Relaxed structures: Fdd2 Ba3P4(110) on F-43m GaSb(110)

2 cells of Ba3P4(110) on 6 of GaSb(110), with [1-10] along [001]; the film is strained by +4.8% and +4.1% in the plane and −2.2% along its normal. The learned potential PET-MAD placed the film on the substrate, for up to three pairs of terminations. DFT then relaxed up to 6 Å on each side of the interface, with the rest of the substrate held and the rest of the film rigid, and the same atoms of each slab alone.

The interface (48 Ba, 66 Ga, 64 P and 66 Sb atoms), relaxed in r2SCAN+rVV10:
244
Lattice="0 12.2194 0 -12.9606 0 0 0 0 60.48" pbc="T T F"
Sb -10.806 1.736 7.668
Sb -6.486 1.736 7.668
Sb -2.165 1.736 7.668
Sb -10.806 7.846 7.668
Sb -6.486 7.846 7.668
Sb -2.165 7.846 7.668
Ga -8.648 0.458 8.448
Ga -4.328 0.458 8.448
Ga -0.007 0.458 8.448
Ga -8.648 6.568 8.448
Ga -4.328 6.568 8.448
Ga -0.007 6.568 8.448
Ga -10.796 3.026 10.006
Ga -6.476 3.026 10.006
Ga -2.155 3.026 10.006
Ga -10.796 9.136 10.006
Ga -6.476 9.136 10.006
Ga -2.155 9.136 10.006
Sb -12.958 4.568 10.134
Sb -8.637 4.568 10.134
Sb -4.317 4.568 10.134
Sb -12.958 10.677 10.134
Sb -8.637 10.677 10.134
Sb -4.317 10.677 10.134
Sb -10.797 1.552 12.241
Sb -6.477 1.552 12.241
Sb -2.157 1.552 12.241
Sb -10.797 7.662 12.241
Sb -6.477 7.662 12.241
Sb -2.157 7.662 12.241
Ga -12.958 0.015 12.277
Ga -8.637 0.015 12.277
Ga -4.317 0.015 12.277
Ga -12.958 6.124 12.277
Ga -8.637 6.124 12.277
Ga -4.317 6.124 12.277
Ga -10.8 3.055 14.422
Ga -6.48 3.055 14.422
Ga -2.16 3.055 14.422
Sb -8.64 4.582 14.422
Sb -4.32 4.582 14.422
Sb 0 4.582 14.422
Ga -10.8 9.165 14.422
Ga -6.48 9.165 14.422
Ga -2.16 9.165 14.422
Sb -8.64 10.692 14.422
Sb -4.32 10.692 14.422
Sb 0 10.692 14.422
Ga -8.64 0 16.582
Ga -4.32 0 16.582
Ga 0 0 16.582
Sb -10.8 1.527 16.582
Sb -6.48 1.527 16.582
Sb -2.16 1.527 16.582
Ga -8.64 6.11 16.582
Ga -4.32 6.11 16.582
Ga 0 6.11 16.582
Sb -10.8 7.637 16.582
Sb -6.48 7.637 16.582
Sb -2.16 7.637 16.582
Ga -10.8 3.055 18.742
Ga -6.48 3.055 18.742
Ga -2.16 3.055 18.742
Sb -8.64 4.582 18.742
Sb -4.32 4.582 18.742
Sb 0 4.582 18.742
Ga -10.8 9.165 18.742
Ga -6.48 9.165 18.742
Ga -2.16 9.165 18.742
Sb -8.64 10.692 18.742
Sb -4.32 10.692 18.742
Sb 0 10.692 18.742
Ga -8.64 0 20.903
Ga -4.32 0 20.903
Ga 0 0 20.903
Sb -10.8 1.527 20.903
Sb -6.48 1.527 20.903
Sb -2.16 1.527 20.903
Ga -8.64 6.11 20.903
Ga -4.32 6.11 20.903
Ga 0 6.11 20.903
Sb -10.8 7.637 20.903
Sb -6.48 7.637 20.903
Sb -2.16 7.637 20.903
Ga -10.8 3.055 23.063
Ga -6.48 3.055 23.063
Ga -2.16 3.055 23.063
Sb -8.64 4.582 23.063
Sb -4.32 4.582 23.063
Sb 0 4.582 23.063
Ga -10.8 9.165 23.063
Ga -6.48 9.165 23.063
Ga -2.16 9.165 23.063
Sb -8.64 10.692 23.063
Sb -4.32 10.692 23.063
Sb 0 10.692 23.063
Ga -4.305 0.016 25.218
Sb -6.508 1.506 25.171
Sb -10.818 1.556 25.247
Ga -12.935 6.096 25.243
Ga -4.29 6.168 25.183
Sb -10.764 7.606 25.226
Sb -6.494 7.602 25.155
Sb -2.113 7.617 25.171
Ga -8.687 12.217 25.223
Sb -2.162 1.579 25.259
Ga -8.626 6.072 25.258
Ga -0.021 12.19 25.28
Ga -6.439 9.23 27.179
Ga -6.371 3.054 27.277
Sb -4.304 10.69 27.341
Ga -10.761 3.135 27.382
Ga -2.152 3.234 27.387
Sb -4.356 4.705 27.382
Ga -2.333 8.939 27.418
Ga -10.731 9.056 27.435
Sb -0.035 10.409 27.36
Sb -8.636 10.7 27.397
Sb -8.551 4.64 27.54
Sb -12.91 4.665 27.484
Sb -2.368 1.062 28.915
Ga -12.818 0.188 29.006
Ga -8.474 0.357 29.264
Sb -6.039 1.567 29.368
Ga -8.523 6.572 29.504
Sb -6.382 8.106 29.53
Sb -10.801 1.721 29.569
Ga -4.743 6.074 29.636
Sb -2.391 7.532 29.692
Ga -0.073 6.058 29.775
Sb -10.912 7.746 29.772
Ga -4.469 11.541 29.95
P -1.026 0.89 31.111
Ba -8.243 3.161 31.301
Ba -2.851 3.533 31.418
Ba -0.508 9.784 31.434
P -7.79 0.048 31.492
P -5.644 5.04 31.781
Ba -8.559 9.42 31.772
P -12.944 4.972 31.959
P -7.428 6.168 32.371
P -2.445 0.276 32.683
Ba -4.263 7.692 32.727
P -1.249 6.615 32.785
P -9.408 0.481 32.872
Ba -12.039 1.992 33.182
Ba -5.558 0.271 33.454
Ba -10.671 6.675 33.467
P -11.934 9.532 34.149
P -7.39 7.634 34.182
P -6.28 9.529 34.221
P -2.276 1.784 34.337
P -8.614 1.936 34.337
P -0.584 7.96 34.419
Ba -6.994 4.562 35.236
Ba -9.034 10.777 35.334
Ba -1.871 10.859 35.344
Ba -0.992 4.829 35.41
P -0.758 1.579 35.972
P -7.3 1.302 36.063
P -10.549 5.461 36.431
P -4.069 5.461 36.431
Ba -10.45 2.2 37.063
Ba -3.969 2.2 37.063
Ba -12.044 8.361 37.205
Ba -5.564 8.361 37.205
P -11.976 5.175 38.117
P -5.496 5.175 38.117
P -8.945 9.409 38.164
P -2.465 9.409 38.164
P -10.365 11.163 38.19
P -3.885 11.163 38.19
Ba -8.791 5.856 39.031
Ba -2.31 5.856 39.031
Ba -7.163 11.965 39.032
Ba -0.683 11.965 39.032
P -10.355 0.547 39.875
P -3.875 0.547 39.875
P -8.946 2.304 39.894
P -2.465 2.304 39.894
P -11.971 6.546 39.951
P -5.49 6.546 39.951
Ba -12.053 3.347 40.854
Ba -5.573 3.347 40.854
Ba -10.442 9.51 40.996
Ba -3.961 9.51 40.996
P -10.55 6.241 41.634
P -4.07 6.241 41.634
P -7.309 10.329 42.054
P -0.829 10.329 42.054
Ba -7.21 7.068 42.686
Ba -0.729 7.068 42.686
Ba -8.804 1.009 42.828
Ba -2.324 1.009 42.828
P -8.736 10.042 43.74
P -2.256 10.042 43.74
P -12.185 2.058 43.787
P -5.705 2.058 43.787
P -7.125 3.812 43.813
P -0.645 3.812 43.813
Ba -10.403 4.613 44.655
Ba -3.923 4.613 44.655
Ba -12.031 10.723 44.654
Ba -5.551 10.723 44.654
P -7.115 5.415 45.498
P -0.635 5.415 45.498
P -12.186 7.172 45.517
P -5.706 7.172 45.517
P -8.731 11.414 45.574
P -2.25 11.414 45.574
Ba -8.813 8.215 46.477
Ba -2.333 8.215 46.477
Ba -7.201 2.158 46.619
Ba -0.721 2.158 46.619
P -7.31 11.109 47.257
P -0.83 11.109 47.257
P -10.549 2.978 47.677
P -4.069 2.978 47.677
Ba -10.431 11.956 48.325
Ba -3.951 11.956 48.325
Ba -12.046 5.831 48.421
Ba -5.566 5.831 48.421
P -11.991 2.67 49.353
P -5.511 2.67 49.353
P -10.402 8.685 49.455
P -3.922 8.685 49.455
P -8.891 6.96 49.556
P -2.411 6.96 49.556
Ba -7.261 9.672 50.075
Ba -0.78 9.672 50.075
Ba -8.837 3.362 50.364
Ba -2.357 3.362 50.364
P -12.129 4.071 51.176
P -5.648 4.071 51.176
P -10.439 10.179 51.203
P -3.958 10.179 51.203
P -9.052 11.964 51.213
P -2.572 11.964 51.213
Ba -11.903 0.963 52.099
Ba -5.423 0.963 52.099
Ba -10.611 6.852 52.11
Ba -4.131 6.852 52.11
P -10.715 3.773 52.819
P -4.235 3.773 52.819

The strained slab of Fdd2 Ba3P4(110) alone (48 Ba and 64 P atoms), relaxed in r2SCAN+rVV10:
112
Lattice="0 12.2194 0 -12.9606 0 0 0 0 35.84" pbc="T T F"
P -7.427 0.552 6.971
P -0.958 0.564 6.968
Ba -8.628 3.361 7.643
Ba -7.406 9.735 7.649
Ba -0.909 9.748 7.649
Ba -2.184 3.368 7.653
P -8.872 0.316 8.597
P -2.393 0.316 8.6
P -12.31 4.559 8.564
P -5.81 4.567 8.56
P -7.185 6.363 8.563
P -0.711 6.363 8.563
Ba -12.075 1.018 9.415
Ba -5.594 0.959 9.434
Ba -10.505 6.869 9.65
Ba -4.022 6.885 9.653
P -12.138 9.573 10.197
P -5.671 9.58 10.198
P -7.158 7.85 10.316
P -0.675 7.852 10.315
P -8.715 1.66 10.443
P -2.238 1.658 10.448
Ba -8.802 10.738 11.339
Ba -2.301 10.739 11.342
Ba -7.19 4.587 11.435
Ba -0.719 4.592 11.441
P -7.28 1.368 12.163
P -0.794 1.37 12.161
P -10.555 5.451 12.503
P -4.075 5.451 12.503
Ba -10.456 2.19 13.134
Ba -3.976 2.19 13.134
Ba -12.051 8.351 13.276
Ba -5.571 8.351 13.276
P -11.982 5.165 14.188
P -5.502 5.165 14.188
P -8.951 9.399 14.235
P -2.471 9.399 14.235
P -10.371 11.153 14.261
P -3.891 11.153 14.261
Ba -8.797 5.846 15.102
Ba -2.317 5.846 15.102
Ba -7.169 11.955 15.103
Ba -0.689 11.955 15.103
P -10.362 0.538 15.946
P -3.881 0.538 15.946
P -8.952 2.295 15.965
P -2.472 2.295 15.965
P -11.977 6.536 16.022
P -5.497 6.536 16.022
Ba -12.06 3.337 16.925
Ba -5.579 3.337 16.925
Ba -10.448 9.5 17.067
Ba -3.968 9.5 17.067
P -10.556 6.231 17.705
P -4.076 6.231 17.705
P -7.315 10.319 18.126
P -0.835 10.319 18.126
Ba -7.216 7.058 18.757
Ba -0.735 7.058 18.757
Ba -8.811 1 18.899
Ba -2.33 1 18.899
P -8.742 10.033 19.811
P -2.262 10.033 19.811
P -12.191 2.048 19.858
P -5.711 2.048 19.858
P -7.131 3.802 19.884
P -0.651 3.802 19.884
Ba -10.409 4.603 20.726
Ba -3.929 4.603 20.726
Ba -12.037 10.714 20.725
Ba -5.557 10.714 20.725
P -7.121 5.406 21.569
P -0.641 5.406 21.569
P -12.192 7.162 21.588
P -5.712 7.162 21.588
P -8.737 11.404 21.645
P -2.256 11.404 21.645
Ba -8.819 8.205 22.549
Ba -2.339 8.205 22.549
Ba -7.208 2.148 22.69
Ba -0.727 2.148 22.69
P -7.316 11.099 23.328
P -0.836 11.099 23.328
P -10.555 2.968 23.748
P -4.075 2.968 23.748
Ba -10.438 11.946 24.396
Ba -3.957 11.946 24.396
Ba -12.052 5.822 24.492
Ba -5.572 5.822 24.492
P -11.997 2.66 25.425
P -5.517 2.66 25.425
P -10.409 8.675 25.526
P -3.928 8.675 25.526
P -8.898 6.95 25.627
P -2.417 6.95 25.627
Ba -7.267 9.662 26.146
Ba -0.787 9.662 26.146
Ba -8.844 3.352 26.435
Ba -2.363 3.352 26.435
P -12.135 4.061 27.247
P -5.655 4.061 27.247
P -10.445 10.169 27.274
P -3.965 10.169 27.274
P -9.058 11.954 27.285
P -2.578 11.954 27.285
Ba -11.91 0.954 28.17
Ba -5.429 0.954 28.17
Ba -10.618 6.842 28.182
Ba -4.138 6.842 28.182
P -10.722 3.763 28.89
P -4.241 3.763 28.89
